Relaxed structures: Fm-3m SrF2(110) on Pca21 ZrO2(110)

3 cells of SrF2(110) on 2 of ZrO2(110), with [1-1-2] along [1-10]; the film is strained by +3.4% and +1.7% in the plane and −2.1% along its normal. The learned potential PET-MAD placed the film on the substrate, for up to three pairs of terminations. DFT then relaxed up to 6 Å on each side of the interface, with the rest of the substrate held and the rest of the film rigid, and the same atoms of each slab alone.

The strained slab of Fm-3m SrF2(110) alone (54 F and 27 Sr atoms), relaxed in r2SCAN+rVV10:
81
Lattice="0 7.3101 0 -10.1708 0 0 0 0 30.24" pbc="T T F"
F -0.039 0.397 7.162
F -5.256 0.617 7.161
F -6.82 2.833 7.162
F -1.866 3.053 7.161
F -3.429 5.27 7.162
F -8.647 5.49 7.161
Sr -7.734 0.504 7.294
Sr -4.344 2.941 7.294
Sr -0.953 5.378 7.294
Sr -0.954 1.724 9.049
Sr -7.734 4.161 9.049
Sr -4.344 6.597 9.049
F -8.593 1.747 9.152
F -3.483 1.701 9.151
F -0.093 4.138 9.151
F -5.203 4.184 9.152
F -6.874 6.574 9.151
F -1.813 6.62 9.152
Sr -7.733 0.506 11.148
F -5.197 0.522 11.111
F -0.098 0.489 11.111
F -6.879 2.926 11.111
Sr -4.343 2.942 11.148
F -1.806 2.959 11.111
F -8.587 5.396 11.111
F -3.488 5.363 11.111
Sr -0.953 5.379 11.148
F -8.589 1.746 13.119
F -3.487 1.704 13.119
Sr -0.953 1.724 13.119
F -0.097 4.141 13.119
Sr -7.734 4.161 13.119
F -5.199 4.183 13.119
F -6.877 6.578 13.119
Sr -4.343 6.598 13.119
F -1.809 6.619 13.119
Sr -7.734 0.506 15.117
F -5.199 0.528 15.117
F -0.097 0.486 15.117
F -6.877 2.923 15.117
Sr -4.343 2.942 15.117
F -1.809 2.964 15.117
F -8.589 5.401 15.117
F -3.487 5.359 15.117
Sr -0.953 5.379 15.117
F -8.589 1.746 17.115
F -3.487 1.704 17.115
Sr -0.953 1.724 17.114
F -0.097 4.141 17.115
Sr -7.734 4.161 17.114
F -5.199 4.183 17.115
F -6.877 6.578 17.115
Sr -4.343 6.598 17.114
F -1.809 6.619 17.115
Sr -7.733 0.506 19.085
F -5.198 0.524 19.125
F -0.1 0.491 19.124
F -6.881 2.928 19.124
Sr -4.343 2.943 19.085
F -1.808 2.961 19.125
F -8.588 5.398 19.125
F -3.49 5.364 19.124
Sr -0.952 5.38 19.085
F -8.595 1.748 21.083
F -3.484 1.702 21.085
F -0.094 4.139 21.085
F -5.204 4.184 21.083
F -6.874 6.575 21.085
F -1.814 6.621 21.083
Sr -0.953 1.724 21.188
Sr -7.734 4.161 21.188
Sr -4.343 6.598 21.188
Sr -7.735 0.505 22.942
Sr -4.345 2.942 22.942
Sr -0.954 5.378 22.942
F -0.042 0.394 23.072
F -5.258 0.616 23.079
F -6.823 2.83 23.072
F -1.867 3.052 23.079
F -3.433 5.267 23.072
F -8.648 5.489 23.079

The interface (54 F, 80 O, 27 Sr and 40 Zr atoms), relaxed in r2SCAN+rVV10:
201
Lattice="0 7.3101 0 -10.1708 0 0 0 0 50.4" pbc="T T F"
O -7.349 5.507 7.415
O -2.263 5.507 7.415
Zr -7.817 3.627 8.182
Zr -2.732 3.627 8.182
O -6.318 1.583 8.285
O -1.233 1.583 8.285
O -8.8 1.667 8.303
O -3.714 1.667 8.303
Zr -7.548 7.285 8.347
Zr -2.463 7.285 8.347
O -9.598 4.38 8.446
O -4.513 4.38 8.446
O -8.927 6.842 9.803
O -3.842 6.842 9.803
Zr -10.154 1.344 9.921
Zr -5.069 1.344 9.921
O -7.006 4.057 9.886
O -1.921 4.057 9.886
O -6.351 6.774 9.979
O -1.265 6.774 9.979
Zr -10.163 5.056 10.241
Zr -5.078 5.056 10.241
O -9.506 3.089 10.765
O -4.421 3.089 10.765
O -6.958 1.618 11.13
O -1.873 1.618 11.13
Zr -7.651 6.98 11.718
Zr -2.566 6.98 11.718
Zr -7.636 3.383 11.847
Zr -2.551 3.383 11.847
O -9.47 0.701 12.025
O -4.384 0.701 12.025
O -8.896 5.254 11.955
O -3.811 5.254 11.955
O -6.359 5.104 12.07
O -1.274 5.104 12.07
O -6.919 0.184 13.52
O -1.833 0.184 13.52
O -8.899 3.077 13.487
O -3.814 3.077 13.487
O -6.357 2.944 13.614
O -1.271 2.944 13.614
Zr -10.163 4.796 13.741
Zr -5.077 4.796 13.741
Zr -10.163 1.261 13.866
Zr -5.077 1.261 13.866
O -9.462 6.601 14.378
O -4.376 6.601 14.378
O -6.919 5.098 14.83
O -1.833 5.098 14.83
Zr -7.62 3.129 15.342
Zr -2.534 3.129 15.342
Zr -7.62 6.904 15.467
Zr -2.534 6.904 15.467
O -8.899 1.446 15.594
O -3.814 1.446 15.594
O -6.357 1.312 15.721
O -1.271 1.312 15.721
O -9.462 4.205 15.689
O -4.376 4.205 15.689
O -8.899 6.585 17.139
O -3.814 6.585 17.139
O -6.919 3.693 17.172
O -1.833 3.693 17.172
O -6.357 6.452 17.267
O -1.271 6.452 17.267
Zr -10.163 0.994 17.393
Zr -5.077 0.994 17.393
Zr -10.163 4.769 17.518
Zr -5.077 4.769 17.518
O -9.462 2.799 18.03
O -4.376 2.799 18.03
O -6.919 1.297 18.482
O -1.833 1.297 18.482
Zr -7.62 6.637 18.994
Zr -2.534 6.637 18.994
Zr -7.62 3.102 19.119
Zr -2.534 3.102 19.119
O -8.899 4.954 19.246
O -3.814 4.954 19.246
O -9.462 0.403 19.341
O -4.376 0.403 19.341
O -6.357 4.821 19.374
O -1.271 4.821 19.374
O -8.898 2.773 20.774
O -3.809 2.77 20.775
O -6.917 7.186 20.85
O -1.827 7.182 20.825
O -1.273 2.627 20.921
O -6.365 2.693 20.913
Zr -5.038 4.499 21.025
Zr -0.02 4.5 21.013
Zr -0.043 0.914 21.153
Zr -5.069 0.976 21.158
O -9.438 6.255 21.697
O -4.407 6.328 21.682
O -1.868 4.808 22.075
O -6.742 4.811 22.396
Zr -7.686 2.801 22.631
Zr -2.514 2.877 22.695
Zr -7.581 6.65 22.842
O -8.893 1.071 22.901
O -3.778 1.155 22.892
O -9.573 3.788 22.915
O -4.357 3.923 22.936
Zr -2.58 6.537 22.902
O -6.335 1.138 23.042
O -1.287 0.982 23.083
O -7.29 3.453 24.486
O -1.922 3.544 24.477
Zr -5.59 4.458 24.473
O -8.874 6.093 24.453
O -1.24 6.128 24.538
O -3.868 6.3 24.486
Zr -10.118 0.419 24.552
Zr -4.942 0.757 24.602
O -6.397 6.498 24.622
Zr -0.061 4.32 24.697
O -4.714 2.696 25.231
O -9.888 2.286 25.266
F -5.586 4.832 26.645
F -4.866 0.358 26.687
Sr -3.151 4.094 26.665
F -9.757 7.144 26.756
F -0.455 4.431 26.882
Sr -7.139 6.82 26.971
F -2.317 1.987 27.274
F -7.794 1.747 27.4
Sr -10.149 2.07 27.559
F -2.618 5.566 28.714
Sr -3.529 0.709 28.891
F -4.309 3.154 28.89
F -7.749 5.558 28.892
Sr -6.75 3.121 28.991
Sr -0.114 5.659 29.03
F -5.987 0.668 29.097
F -0.95 0.612 29.253
F -9.298 3.376 29.332
Sr -3.475 4.368 30.923
F -7.685 1.896 31.013
F -2.645 1.976 30.979
F -5.995 4.39 30.983
F -0.999 4.41 30.987
F -9.343 6.816 31.022
Sr -6.836 6.792 31.004
F -4.264 6.754 30.969
Sr -0.079 1.944 31.111
F -5.998 0.732 32.997
Sr -3.463 0.71 32.997
F -0.929 0.69 32.997
Sr -6.854 3.147 32.997
F -4.32 3.127 32.997
F -9.388 3.169 32.997
F -7.71 5.564 32.997
F -2.608 5.606 32.997
Sr -0.073 5.584 32.997
F -7.71 1.909 34.995
Sr -0.073 1.929 34.995
F -2.608 1.951 34.995
F -0.929 4.346 34.995
F -5.998 4.387 34.995
Sr -3.463 4.365 34.995
F -9.388 6.824 34.995
Sr -6.854 6.802 34.995
F -4.32 6.782 34.995
F -5.998 0.732 36.993
Sr -3.463 0.71 36.992
F -0.929 0.69 36.993
Sr -6.854 3.147 36.992
F -4.32 3.127 36.993
F -9.388 3.169 36.993
F -7.71 5.564 36.993
F -2.608 5.606 36.993
Sr -0.073 5.584 36.992
F -7.707 1.914 39.002
F -2.609 1.947 39.003
Sr -0.074 1.929 38.963
F -5.999 4.384 39.003
Sr -3.464 4.366 38.963
F -0.926 4.351 39.002
F -9.389 6.821 39.003
Sr -6.855 6.803 38.963
F -4.317 6.787 39.002
F -5.993 0.734 40.961
F -0.933 0.688 40.963
F -4.323 3.125 40.963
F -9.383 3.171 40.961
F -7.713 5.562 40.963
F -2.603 5.607 40.961
Sr -3.464 0.71 41.066
Sr -6.854 3.147 41.066
Sr -0.073 5.584 41.066
Sr -0.072 1.928 42.82
Sr -3.462 4.365 42.82
Sr -6.852 6.801 42.82
F -7.765 1.817 42.95
F -2.549 2.038 42.957
F -0.984 4.253 42.95
F -5.939 4.475 42.957
F -4.375 6.69 42.95
F -9.33 6.912 42.957
